Relaxed surfaces of Na4SnSe4 (P-421c)

Miller indices refer to the conventional cell with roughly a = 8.1 Å, c = 7.2 Å. A slab's termination, or an adsorbate's site, needn't be the most stable one. Unless it was free, the lattice is the bulk crystal's, which may come from another functional.

A (110) slab (16 Na, 16 Se and 4 Sn atoms), relaxed in r2SCAN+rVV10:
36
Lattice="7.2639 0 0 0 11.4363 0 0 0 25.0632" pbc="T T F"
Se 1.505 0.798 7.68
Se 5.137 4.92 7.68
Na 6.773 7.226 7.691
Na 3.141 9.929 7.691
Na 3.875 2.345 8.504
Na 0.243 3.373 8.504
Se 2.124 7.511 8.836
Se 5.756 9.643 8.836
Sn 0.083 0.019 9.622
Sn 3.715 5.699 9.622
Se 5.959 1.96 10.512
Se 2.328 3.758 10.512
Na 0.201 8.026 10.926
Na 3.833 9.129 10.926
Se 5.054 6.569 11.606
Se 1.422 10.586 11.606
Na 3.485 1.191 11.922
Na 7.117 4.527 11.922
Na 7.117 1.191 13.142
Na 3.485 4.527 13.142
Se 1.422 6.569 13.457
Se 5.054 10.586 13.457
Na 3.833 8.026 14.137
Na 0.201 9.129 14.137
Se 2.328 1.96 14.551
Se 5.959 3.758 14.551
Sn 3.715 0.019 15.441
Sn 0.083 5.699 15.441
Se 5.756 7.511 16.227
Se 2.124 9.643 16.227
Na 0.243 2.345 16.56
Na 3.875 3.373 16.56
Se 5.137 0.798 17.384
Se 1.505 4.92 17.384
Na 3.141 7.226 17.372
Na 6.773 9.929 17.372

A (101) slab (16 Na, 16 Se and 4 Sn atoms), relaxed in r2SCAN+rVV10:
36
Lattice="8.0867 0 0 0 10.8701 0 0 0 24.9503" pbc="T T F"
Se 0.748 9.862 7.372
Na 7.408 1.468 7.702
Na 5.58 6.859 7.97
Se 6.03 4.023 8.117
Na 0.738 5.466 8.662
Na 3.056 0.216 8.781
Se 1.985 2.862 9.132
Se 3.212 6.667 9.532
Sn 4.035 4.274 9.704
Sn 8.074 9.584 9.732
Se 6.095 0.318 10.095
Se 7.225 7.247 10.262
Na 7.287 3.048 10.688
Na 4.706 8.711 11.038
Se 1.915 10.061 11.33
Na 2.362 1.999 12.024
Na 1.569 7.121 11.951
Se 4.789 3.686 12.065
Se 0.745 4.279 12.886
Na 6.406 5.967 12.927
Na 5.612 0.844 12.999
Se 5.958 8.775 13.621
Na 0.663 10.125 13.913
Na 3.244 4.918 14.262
Se 3.181 0.718 14.689
Se 2.052 7.647 14.855
Sn 8.078 3.692 15.247
Sn 4.03 9.251 15.219
Se 7.255 1.298 15.419
Se 6.028 5.104 15.818
Na 7.099 7.749 16.169
Na 4.781 2.5 16.288
Se 1.987 3.942 16.834
Na 1.537 1.106 16.98
Na 3.364 6.498 17.248
Se 4.792 8.974 17.579

A (112) slab (32 Na, 32 Se and 8 Sn atoms), relaxed in r2SCAN+rVV10 with the first 28 atoms held:
72
Lattice="11.4363 0 0 0 13.5482 0 0 0 28.271" pbc="T T F"
Se 3.765 1.513 11.775
Se 7.672 8.287 11.775
Na 2.263 4.101 12.031
Na 9.174 10.875 12.031
Sn 5.718 2.962 12.506
Sn 5.718 9.736 12.506
Se 4.886 5.359 12.635
Se 6.55 12.133 12.635
Na 9.174 2.049 13.334
Na 2.263 8.823 13.334
Na 1.215 0.94 13.542
Na 10.221 7.714 13.542
Se 9.483 4.865 13.949
Se 1.954 11.639 13.949
Na 6.934 6.707 14.181
Na 4.503 13.481 14.181
Se 6.55 2.061 14.729
Se 4.886 8.835 14.729
Se 1.954 3.46 14.841
Se 9.483 10.234 14.841
Na 3.456 6.048 15.097
Na 7.981 12.822 15.097
Sn 0 4.91 15.571
Sn 0 11.684 15.571
Se 10.604 0.532 15.7
Se 0.832 7.306 15.7
Na 7.981 3.996 16.4
Na 3.456 10.77 16.4
Se 9.585 0.693 7.783
Na 10.022 3.556 7.807
Se 1.851 7.467 7.783
Na 1.414 10.33 7.807
Se 9.328 6.193 8.795
Se 2.108 12.967 8.795
Na 3.233 2.02 9.013
Na 8.203 8.794 9.013
Sn 0.018 0.781 9.425
Sn 11.418 7.555 9.425
Se 0.78 3.216 9.624
Se 10.656 9.99 9.624
Na 8.137 0.244 10.229
Na 3.299 7.018 10.229
Na 7.098 5.736 10.694
Na 4.338 12.51 10.694
Se 7.569 2.947 10.796
Se 3.867 9.721 10.796
Na 10.256 4.653 11.157
Na 1.18 11.427 11.157
Se 10.605 -0.001 11.718
Se 0.831 6.773 11.718
Na 4.568 2.98 16.623
Na 6.868 9.754 16.623
Se 3.707 0.166 17.08
Na 1.257 1.887 17.145
Se 7.729 6.94 17.08
Na 10.18 8.661 17.145
Se 10.679 3.936 17.81
Se 0.757 10.71 17.81
Se 3.866 5.487 17.968
Se 7.57 12.261 17.968
Na 9.176 1.136 18.091
Na 2.26 7.91 18.091
Sn 5.71 0.287 18.694
Se 6.779 2.606 18.694
Sn 5.726 7.061 18.694
Se 4.657 9.38 18.694
Na 8.662 5.28 19.38
Na 2.774 12.054 19.38
Na 5.056 4.131 20.338
Na 6.38 10.905 20.338
Se 6.608 6.464 20.951
Se 4.828 13.238 20.951

A (102) slab (32 Na, 32 Se and 8 Sn atoms), relaxed in r2SCAN+rVV10:
72
Lattice="8.0867 0 0 0 17.7297 0 0 0 30.5728" pbc="T T F"
Se 0.944 14.347 7.28
Na 7.474 16.48 8.304
Na 3.203 15.037 8.931
Se 7.309 10.872 9.13
Sn 0.128 13.221 9.336
Se 6.02 1.043 9.499
Na 5.507 3.768 10.125
Se 1.986 17.358 10.101
Na 4.967 12.175 10.282
Se 6.328 14.688 10.344
Na 0.736 2.233 10.399
Se 0.865 7.144 10.695
Na 1.536 10.233 10.688
Se 2.155 13.089 10.964
Sn 4.019 0.794 11.077
Na 6.763 9.009 11.331
Se 3.197 3.134 11.642
Na 7.28 17.082 11.634
Se 7.253 3.608 12.377
Na 3.155 7.512 12.543
Na 2.351 15.603 12.545
Sn 0.02 5.975 12.748
Se 5.854 11.309 12.863
Se 4.747 17.241 13.149
Na 5.508 14.259 13.223
Na 0.682 12.576 13.487
Na 4.715 4.61 13.633
Se 6.046 7.271 13.58
Se 1.924 9.878 13.574
Na 1.525 2.828 14.046
Se 0.712 17.525 14.05
Na 6.379 1.47 14.519
Se 1.888 5.788 14.473
Sn 3.913 11.191 14.489
Na 7.236 9.69 14.936
Se 3.131 13.549 14.97
Na 3.192 0.014 15.637
Se 7.174 13.885 15.603
Se 5.932 3.916 16.1
Na 2.335 8.234 16.054
Sn 7.957 16.242 16.084
Na 5.568 6.876 16.527
Se 4.755 9.908 16.523
Na 0.671 5.094 16.94
Se 2.003 2.433 16.993
Se 5.968 17.555 16.999
Na 4.725 14.858 17.085
Na 1.464 13.175 17.35
Se 0.704 10.193 17.424
Se 1.811 16.125 17.71
Sn 4.063 3.729 17.825
Na 7.198 2.192 18.03
Na 6.394 11.831 18.028
Se 3.21 6.096 18.196
Se 7.24 6.57 18.931
Na 3.237 10.352 18.939
Na 2.72 0.695 19.242
Sn 8.063 8.91 19.496
Se 6.199 14.344 19.609
Se 4.909 2.56 19.878
Na 5.579 17.201 19.885
Na 4.779 7.471 20.174
Se 2.285 12.745 20.229
Na 0.923 15.259 20.291
Na 1.464 5.936 20.448
Se 6.03 10.075 20.472
Se 1.976 8.661 21.074
Sn 4.171 14.212 21.237
Se 3.265 16.562 21.442
Na 7.246 12.396 21.642
Na 3.431 10.954 22.268
Se 4.987 13.087 23.293
